Relaxed structures from a DFT study of a free-standing (-111) film of 10 cation layers cut from monoclinic (P21/c) Hf0.5Zr0.5O2; Hf and Zr in alternate planes, bare

They can include metastable forms, forms that only their symmetry keeps from distorting, and reference structures, such as a clean host or a free molecule. Many lattices were held, and may come from another functional. Learned potentials proposed many of the starting structures, and made any amorphous part.

A film (20 Hf, 80 O and 20 Zr atoms), relaxed in r2SCAN+rVV10:
120
Lattice="6.7262 0 0 3.2387 6.5365 0 0 0 44.8" pbc="T T F"
O 8.495 4.355 6.991
O 5.551 3.506 7.435
O 0.266 0.173 7.535
O 3.398 2.311 7.84
Zr 3.53 4.449 7.852
Hf 5.385 1.558 8.152
O 7.274 6.492 8.192
Zr 2.073 0.852 8.414
Hf 7.134 4.442 8.439
O 7.334 2.303 8.93
O 5.158 5.403 9.132
O 2.356 4.511 9.478
O 5.119 1.871 10.105
O 2.367 1.139 10.495
O 6.882 4.249 10.712
Zr 7.103 2.064 11.04
O 0.189 0.004 11.131
Hf 5.374 5.624 11.263
Zr 8.845 4.992 11.458
O 4.088 4.074 11.608
Hf 3.853 2.056 11.735
O 7.326 6.413 12.026
O 1.899 2.958 12.253
O 5.785 2.141 12.606
O 5.144 6.081 13.274
O 9.088 5.265 13.665
O 3.615 1.848 13.87
Zr 7.097 6.176 14.178
O 6.908 4.131 14.266
Hf 2.122 3.258 14.444
Zr 5.599 2.588 14.611
O 0.838 1.69 14.754
Hf 3.86 6.197 14.861
O 4.088 4.009 15.179
O 5.376 0.575 15.395
O 5.798 6.259 15.765
O 1.9 3.696 16.427
O 5.851 2.88 16.816
O 3.615 5.995 17.015
Zr 3.866 3.793 17.332
O 3.667 1.745 17.405
Hf 5.611 0.867 17.585
Zr 2.36 0.201 17.754
O 7.567 5.839 17.911
Hf 7.342 3.81 18.02
O 0.85 1.622 18.325
O 5.377 4.723 18.548
O 2.56 3.868 18.914
O 5.387 1.311 19.571
O 2.612 0.492 19.964
O 7.103 3.607 20.165
Zr 7.352 1.404 20.478
O 3.668 5.893 20.554
Hf 5.612 5.017 20.736
Zr 2.363 4.349 20.904
O 4.329 3.451 21.06
Hf 4.104 1.422 21.165
O 7.577 5.771 21.473
O 2.138 2.335 21.695
O 6.047 1.479 22.06
O 5.387 5.46 22.72
O 2.612 4.64 23.112
O 3.864 1.22 23.312
Zr 7.353 5.552 23.627
O 7.154 3.505 23.701
Hf 2.372 2.629 23.882
Zr 5.848 1.961 24.05
O 1.089 1.064 24.206
Hf 4.104 5.572 24.314
O 4.338 3.383 24.62
O 8.864 6.484 24.842
O 6.047 5.631 25.209
O 2.149 3.07 25.867
O 6.1 2.252 26.258
O 3.865 5.368 26.46
Zr 4.115 3.164 26.772
O 3.917 1.118 26.853
Hf 5.862 0.24 27.03
Zr 5.85 6.111 27.201
O 7.815 5.211 27.352
Hf 7.592 3.181 27.46
O 1.099 0.994 27.771
O 5.625 4.094 27.991
O 2.809 3.248 28.353
O 5.637 0.673 29.015
O 6.099 6.395 29.412
O 7.353 2.978 29.606
Zr 0.869 0.773 29.931
O 3.921 5.264 30.018
Hf 5.862 4.385 30.175
Zr 2.613 3.716 30.343
O 4.574 2.821 30.488
Hf 4.359 0.794 30.61
O 7.826 5.138 30.915
O 2.389 1.707 31.141
O 6.289 0.866 31.502
O 5.655 4.777 32.179
O 2.853 4.01 32.554
O 4.113 0.567 32.755
Zr 7.604 4.91 33.054
O 7.401 2.878 33.167
Hf 2.621 1.976 33.323
Zr 6.082 1.352 33.522
O 1.325 0.406 33.616
Hf 4.363 4.9 33.76
O 4.556 2.73 34.074
O 9.111 5.826 34.309
O 6.316 5.086 34.685
O 2.358 2.381 35.308
O 6.313 1.553 35.658
O 4.115 4.666 35.868
Zr 4.294 2.507 36.4
Hf 9.386 6.102 36.357
O 4.227 0.435 36.658
Zr 6.081 5.39 36.661
Hf 7.893 2.483 36.901
O 8.088 4.593 36.871
O 1.177 0.275 37.27
O 5.932 3.437 37.38
O 2.93 2.569 37.809
